Relaxed crystal structures

RuAl4 (P-421c), relaxed in r2SCAN:
{"group": "P-42_1c", "cell": {"a": 4.914, "c": 6.497}, "sites": [["Ru", "2a", 0, 0, 0], ["Al", "8e", 0.1095, 0.2456, 0.3423]]}
